Relaxed surfaces of PbTiO4 (P2/c)

Miller indices refer to the conventional cell with roughly a = 4.8 Å, b = 5.7 Å, c = 5.1 Å, beta = 90.5°. A slab's termination, or an adsorbate's site, needn't be the most stable one. Unless it was free, the lattice is the bulk crystal's, which may come from another functional.

A (221) slab (48 O, 12 Pb and 12 Ti atoms), relaxed in r2SCAN:
72
Lattice="7.4912 0 0 -3.328 11.055 0 0 0 23.8986" pbc="T T F"
O 3.87 0.782 7.193
Pb 2.495 10.498 7.19
O 5.588 2.965 7.315
O 1.745 1.598 7.579
O 2.874 4.096 7.602
O 0.113 9.196 7.567
O 5.439 6.428 7.755
O -2.615 9.993 7.832
Ti -0.911 10.719 7.839
Ti 3.87 2.571 7.853
O 4.227 7.048 7.928
Pb -0.019 2.491 8.114
O 0.915 6.781 8.9
Pb 2.769 5.631 9.046
O 2.341 9.158 8.995
O 6.465 0.857 9.064
O 0.155 4.303 9.1
Ti -0.962 5.872 9.246
Ti 0.586 8.619 9.291
Pb 4.419 8.758 9.568
O -0.484 10.488 9.594
O 3.874 2.397 9.684
O 4.897 5.083 9.757
O -1.191 7.733 9.844
O 0.982 2.013 10.589
O 2.333 4.508 10.829
O 3.412 7.256 10.823
Ti 6.707 0.944 10.903
Pb 2.838 1.05 11.003
O 4.362 10.319 11.016
O -0.387 5.542 11.154
O 6.338 2.853 11.259
Ti 0.601 3.888 11.272
O 0.806 8.601 11.324
O 4.983 0.358 11.351
Pb 4.465 3.853 11.429
Pb -0.302 7.202 12.469
O -0.82 10.697 12.548
O 3.357 2.454 12.574
Ti 3.563 7.167 12.627
O -2.174 8.202 12.64
O 4.55 5.513 12.744
O -0.199 0.736 12.883
Pb 1.325 10.005 12.896
Ti -2.544 10.111 12.996
O 0.752 3.799 13.076
O 1.831 6.547 13.069
O 3.181 9.042 13.309
O 5.354 3.322 14.055
O -0.733 5.972 14.142
O 0.289 8.658 14.215
O 4.648 0.567 14.304
Pb -0.256 2.297 14.33
Ti 3.577 2.436 14.608
Ti 5.125 5.183 14.653
O 4.008 6.752 14.799
O -2.302 10.198 14.835
O 1.822 1.897 14.904
Pb 1.394 5.424 14.852
O 3.248 4.274 14.998
Pb 4.182 8.564 15.785
O -0.063 4.007 15.971
Ti 0.293 8.484 16.046
Ti 5.074 0.336 16.059
O 6.778 1.062 16.067
O -1.276 4.627 16.144
O 4.05 1.859 16.332
O 1.289 6.958 16.297
O 2.418 9.457 16.319
O -1.424 8.09 16.584
Pb 1.668 0.557 16.709
O 0.293 10.273 16.706

A (11-1) slab (32 O, 8 Pb and 8 Ti atoms), relaxed in r2SCAN:
48
Lattice="6.9009 0 0 -3.1878 6.779 0 0 0 26.0519" pbc="T T F"
O -0.466 4.909 7.39
O 2.259 4.865 7.508
O 4.562 2.801 7.654
O 2.703 0.637 8.215
O 0.502 2.339 8.18
Pb 2.586 2.899 8.248
Ti 0.915 5.834 8.256
Ti -0.99 3.609 8.539
Pb 0.708 0.161 8.744
O 5.524 0.278 9.089
O -2.317 4.93 9.429
O 0.486 4.791 9.669
O 2.722 3.028 10.383
O 5.501 2.953 10.479
O 0.905 0.907 10.78
Ti 4.156 4.226 11.206
Pb 5.695 1.008 11.272
O 3.615 0.456 11.394
O 2.779 5.548 11.539
Ti 2.285 1.761 11.781
Pb 0.718 5.006 11.764
O -1.393 5.111 12.21
O 0.86 3.036 12.503
O 3.666 2.968 12.64
O 5.897 1.139 13.412
O 1.803 1.071 13.548
O 0.868 5.774 13.842
Ti 0.377 2.346 14.271
Pb -1.243 5.88 14.288
O 3.596 5.337 14.513
O -0.952 3.651 14.657
Pb 3.868 3.099 14.78
Ti 2.22 6.66 14.845
O 1.758 3.2 15.271
O 4.063 1.154 15.573
O -0.06 1.079 15.669
O -1.011 6.095 16.382
O 1.792 5.956 16.623
O 4.039 3.829 16.963
Pb 1.954 3.946 17.308
Ti 3.653 0.498 17.513
Pb 0.076 1.208 17.804
O -0.04 3.47 17.837
Ti -1.44 5.052 17.796
O 2.161 1.768 17.872
O 5.002 1.306 18.398
O -2.784 6.02 18.544
O -0.059 5.977 18.662

A (012) slab (40 O, 10 Pb and 10 Ti atoms), relaxed in r2SCAN:
60
Lattice="4.7934 0 0 -0.2039 12.6144 0 0 0 28.8893" pbc="T T F"
O 4.639 4.384 7.32
O 3.476 4.269 7.991
Ti 0.075 5.233 9.079
O 0.787 6.849 9.065
O 3.614 8.796 9.225
Pb 2.11 10.391 9.388
O 0.711 12.102 9.78
O 1.199 4.134 10.006
Pb 2.306 2.041 10.085
O 3.588 5.99 10.247
Ti 4.539 7.807 10.379
O 1.062 9.158 10.812
O 3.278 10.943 11.143
Ti -0.16 12.195 11.428
O 0.728 1.467 11.488
O 3.395 3.309 11.632
Pb 2.231 5.184 11.658
O 0.824 6.721 12.002
O 3.564 8.021 12.1
O 3.541 0.699 12.527
Pb 2.176 9.51 12.624
O 0.942 11.434 12.622
Ti 4.544 2.458 12.826
O 1.007 3.879 13.008
O 3.326 5.583 13.46
Ti 4.544 7.028 13.574
O 0.743 8.775 13.995
O 3.26 10.66 14.073
Pb 2.089 12.597 14.068
O 0.831 1.483 14.386
O 3.555 2.728 14.504
Pb 2.092 4.228 14.822
O 0.922 6.165 14.816
O 3.439 8.05 14.894
Ti 4.431 9.797 15.315
O 0.856 11.242 15.43
O 3.378 0.332 15.882
Ti 4.635 1.753 16.064
O 3.24 5.392 16.267
Pb 2.005 7.315 16.265
O 0.845 3.512 16.362
O 0.617 8.804 16.79
O 3.358 10.105 16.887
Pb 1.95 11.641 17.231
O 0.991 0.902 17.257
O 3.658 2.744 17.401
Ti 4.341 4.63 17.461
O 0.903 5.883 17.746
O 3.12 7.668 18.077
Ti 4.436 9.018 18.51
O 0.594 10.836 18.642
Pb 2.08 2.17 18.804
O 3.187 0.077 18.883
O 3.471 4.724 19.109
Pb 2.072 6.434 19.501
O 0.568 8.03 19.665
O 3.395 9.976 19.824
Ti 4.107 11.592 19.811
O 0.706 12.556 20.898
O 4.336 12.442 21.57

A (021) slab (40 O, 10 Pb and 10 Ti atoms), relaxed in r2SCAN:
60
Lattice="4.7934 0 0 -0.4078 11.8058 0 0 0 28.0642" pbc="T T F"
O 0.211 0.59 7.595
O 1.527 0.577 8.03
O 0.351 6.836 8.069
O 0.537 9.571 8.319
Pb 2.144 5.513 8.379
Ti -0.239 11.012 8.979
Ti -0.206 8.02 9.224
Pb 2.426 1.958 9.596
O 3.306 9.626 9.579
O 3.573 3.704 9.691
O 3.151 6.828 9.837
O 3.737 0.429 10.027
O 1.025 5.068 10.492
O 0.678 11.29 10.647
O 0.87 8.09 10.735
O 0.873 2.27 10.949
Ti 4.625 3.914 11.264
Pb 2.088 9.792 11.267
Pb 2.116 6.507 11.718
Ti 4.712 0.661 11.784
O 3.554 2.215 12.06
O 3.508 5.036 12.374
O 3.238 8.26 12.418
O 3.159 11.179 12.512
O 0.781 3.969 13.081
O 1.14 0.717 13.201
O 0.861 9.607 13.162
O 0.719 6.747 13.347
Pb 2.225 2.523 13.67
Ti 4.435 8.304 13.857
Ti 4.54 5.194 14.208
Pb 1.957 10.975 14.394
O 3.462 6.751 14.717
O 3.45 0.975 14.863
O 3.32 3.891 14.902
O 3.401 9.529 14.984
O 1.023 2.319 15.553
O 0.944 5.238 15.647
O 0.674 8.462 15.69
O 0.628 11.283 16.004
Ti 4.671 1.031 16.281
Pb 2.066 6.99 16.346
Pb 2.093 3.706 16.798
Ti 4.35 9.584 16.801
O 3.309 11.228 17.116
O 3.312 5.408 17.33
O 3.504 2.208 17.418
O 3.157 8.43 17.572
O 0.853 1.263 18.037
O 1.031 6.67 18.228
O 0.609 9.794 18.374
O 0.875 3.872 18.485
Pb 1.756 11.54 18.469
Ti 4.388 5.478 18.84
Ti 4.421 2.485 19.085
O 3.644 3.927 19.745
Pb 2.038 7.985 19.685
O 3.063 1.115 20.034
O 3.831 6.662 19.995
O 4.378 1.103 20.469

A (110) slab (72 O, 18 Pb and 18 Ti atoms), relaxed in r2SCAN with the first 42 atoms held:
108
Lattice="7.4912 0 0 -0.3914 15.4678 0 0 0 26.7533" pbc="T T F"
O 3.476 2.095 11.032
O 3.346 7.251 11.032
O 3.215 12.406 11.032
O 0.817 3.173 12.039
O 0.687 8.329 12.039
O 0.556 13.485 12.039
O 4.53 4.942 12.233
O 4.4 10.097 12.233
O 4.269 15.253 12.233
Pb 7.305 1.38 12.684
Pb 7.175 6.536 12.684
Pb 7.044 11.692 12.684
Ti 3.667 1.383 12.774
Ti 3.536 6.539 12.774
Ti 3.406 11.694 12.774
O 1.942 0.622 12.921
O 5.45 2.385 12.944
O 1.811 5.778 12.921
O 5.319 7.541 12.944
O 1.681 10.934 12.921
O 5.189 12.697 12.944
O 3.268 2.995 13.809
O 6.776 4.758 13.833
O 3.137 8.151 13.809
O 6.646 9.914 13.833
O 3.007 13.306 13.809
O 6.515 15.07 13.833
Ti 5.051 3.997 13.98
Ti 4.92 9.153 13.98
Ti 4.79 14.309 13.98
Pb 1.413 4 14.069
Pb 1.282 9.156 14.069
Pb 1.152 14.312 14.069
O 4.187 0.438 14.52
O 4.057 5.594 14.52
O 3.927 10.75 14.52
O 0.409 2.207 14.714
O 0.279 7.362 14.714
O 0.148 12.518 14.714
O 5.241 3.285 15.721
O 5.111 8.441 15.721
O 4.98 13.597 15.721
O 5.6 2.117 7.769
O 4.468 2.697 8.105
O 3.737 8.135 8.349
Pb 2.289 11.076 8.362
O 0.13 4.817 8.624
O 0.1 10.032 8.565
O -0.112 15.186 8.552
Pb 2.932 1.185 9.054
O 4.954 5.544 9.097
Pb 2.87 6.458 9.098
O 4.831 10.802 9.052
O 5.032 0.181 9.188
Ti 6.761 1.046 9.182
O 0.992 2.193 9.169
O 0.873 7.327 9.196
O 0.692 12.539 9.158
Ti 6.725 6.232 9.326
Ti 6.563 11.37 9.32
O 2.471 4.532 9.86
O 2.13 14.805 10.01
Ti 0.592 3.764 10.135
O 6.199 8.004 10.072
O 2.205 9.717 10.126
O 6.045 13.148 10.051
Ti 0.335 14.088 10.125
O 6.381 2.804 10.228
Ti 0.508 8.957 10.199
Pb 4.334 9.089 10.299
Pb 4.56 3.864 10.421
Pb 4.219 14.084 10.523
O 7.187 0.263 10.872
O 7.081 5.399 10.916
O 6.922 10.539 10.913
O 1.535 5.153 15.841
O 1.376 10.293 15.837
O 1.269 15.429 15.882
Pb 4.237 1.607 16.23
Pb 3.896 11.827 16.333
Pb 4.123 6.603 16.454
O 2.075 12.887 16.526
Ti 0.63 1.604 16.628
O 6.252 5.975 16.628
Ti 0.458 6.734 16.555
Ti 0.373 11.927 16.618
O 6.326 0.887 16.743
O 2.412 2.543 16.702
O 2.257 7.687 16.682
O 5.986 11.16 16.893
Ti 1.893 4.322 17.434
Ti 1.731 9.46 17.427
O 3.816 0.043 17.565
O 0.273 3.153 17.595
O 0.092 8.365 17.558
O -0.027 13.499 17.585
Ti 1.696 14.646 17.571
O 3.625 4.89 17.701
Pb 5.587 9.234 17.655
O 3.502 10.148 17.656
Pb 5.525 14.507 17.699
O 0.836 10.874 18.13
O 1.077 0.506 18.201
O 0.865 5.66 18.188
Pb 6.168 4.616 18.391
O 4.72 7.557 18.404
O 3.989 12.995 18.648
O 2.857 13.574 18.985
